Relaxed point defects in AlSi2Be2N5 (P21)

Each is one defect in a periodic cell, named by the atoms that it adds and removes. Nearby atoms may have rearranged, and its site needn't be the most stable one. Unless it was free, the lattice is the bulk crystal's, which may come from another functional.

One N vacancy (Al12Be24N59Si24, net moment 1 μB), relaxed in r2SCAN:
119
Lattice="-7.6397 0 7.2582 -7.6624 0 -7.2802 -10.2242 -9.4459 -14.553" pbc="T T T"
N -16.295 -7.682 -17.581
Si -16.162 -9.429 -17.545
Al -23.818 -9.443 -16.085
Al -13.623 -9.442 -16.084
Be -17.025 -7.09 -16.105
N -18.726 -7.577 -15.993
N -13.605 -7.578 -15.972
N -16.107 -7.692 -14.629
Si -14.436 -7.103 -14.562
N -18.826 -7.665 -13.099
N -13.687 -7.67 -13.072
Al -17.031 -7.089 -13.057
N -11.943 -5.226 -13.114
Be -13.621 -4.763 -13.055
Al -11.778 -7.124 -12.836
Be -21.306 -9.421 -11.661
Be -16.198 -9.42 -11.654
Si -9.502 -7.034 -11.741
N -21.228 -7.677 -11.58
N -16.125 -7.679 -11.582
Si -19.623 -7.102 -11.599
Si -14.517 -7.105 -11.609
N -14.468 -5.346 -11.61
Be -11.074 -4.686 -11.649
N -11.03 -2.946 -11.553
N -17.057 -5.319 -10.278
N -11.962 -5.343 -10.272
Si -13.569 -4.739 -10.251
N -18.721 -7.705 -10.234
N -13.656 -7.707 -10.204
Be -16.99 -7.065 -10.201
Be -22.097 -7.047 -10.226
Si -8.445 -4.724 -10.241
Be -12.034 -7.045 -10.081
Be -19.554 -7.11 -8.766
Be -14.481 -7.102 -8.766
N -19.453 -5.315 -8.751
N -14.359 -5.303 -8.757
N -9.256 -5.303 -8.76
Al -16.154 -4.732 -8.799
Al -11.043 -4.719 -8.803
Be -9.347 -2.375 -8.78
N -16.152 -7.575 -8.7
N -11.039 -2.851 -8.693
N -18.661 -7.717 -7.315
N -13.552 -7.7 -7.34
Si -17.012 -7.104 -7.297
Si -11.909 -7.095 -7.303
Si -13.619 -4.727 -7.269
Si -8.512 -4.748 -7.266
N -13.556 -2.968 -7.346
N -8.449 -2.987 -7.341
Si -11.907 -2.367 -7.309
Si -6.799 -2.381 -7.301
N -17.065 -5.341 -7.234
N -11.969 -5.336 -7.237
N -6.861 -5.343 -7.218
Si -18.72 -4.757 -7.249
N -16.198 -7.697 -5.865
N -14.481 -5.207 -5.884
N -9.39 -5.216 -5.882
N -9.387 -0.524 -5.872
Al -14.459 -7.075 -5.774
Be -16.168 -4.718 -5.796
Be -11.078 -4.746 -5.788
N -16.264 -2.929 -5.823
N -11.175 -2.949 -5.817
N -6.065 -2.95 -5.808
Al -14.475 -2.355 -5.776
Al -9.382 -2.408 -5.785
N -16.977 -5.273 -4.355
Be -13.629 -4.697 -4.377
Be -8.533 -4.712 -4.368
Be -8.574 -0.205 -4.386
N -11.9 -5.344 -4.336
N -13.568 -2.953 -4.302
N -8.472 -2.96 -4.295
Si -17.062 -2.374 -4.326
Si -11.965 -2.38 -4.323
Si -6.864 -2.392 -4.326
N -11.903 -0.621 -4.339
N -6.844 -0.62 -4.348
N -14.487 -5.316 -3.002
Si -10.999 -4.747 -2.965
N -16.152 -2.965 -2.958
N -11.061 -2.987 -2.958
N -5.961 -2.981 -2.957
N -9.407 -0.605 -2.992
N -4.33 -0.572 -3.002
Si -11.015 -0.021 -2.97
Be -9.34 -2.367 -2.912
Be -14.43 -2.336 -2.928
Be -4.241 -2.323 -2.918
Al -13.579 -4.734 -1.525
Be -11.889 -2.39 -1.504
Be -6.791 -2.374 -1.507
N -11.801 -0.587 -1.481
N -6.704 -0.572 -1.487
N -1.605 -0.584 -1.469
Al -8.492 -0.004 -1.524
N -13.568 -2.863 -1.423
N -8.475 -2.858 -1.416
N -10.992 -2.99 -0.063
Si -9.346 -2.376 -0.032
N -14.513 -0.625 0.028
N -9.413 -0.614 0.037
N -4.308 -0.61 0.045
Si -11.064 -0.014 0.01
Si -5.958 -0.002 0.004
Si -0.86 -0.015 0.02
N -11.927 -0.511 1.389
N -6.828 -0.487 1.389
Al -11.911 -2.376 1.5
Be -13.603 -0.017 1.458
Be -8.515 -0.018 1.484
Be -3.409 -0.004 1.496
N -9.345 -0.615 2.936
N -6.834 -0.593 4.273
Si -8.439 -0.015 4.301
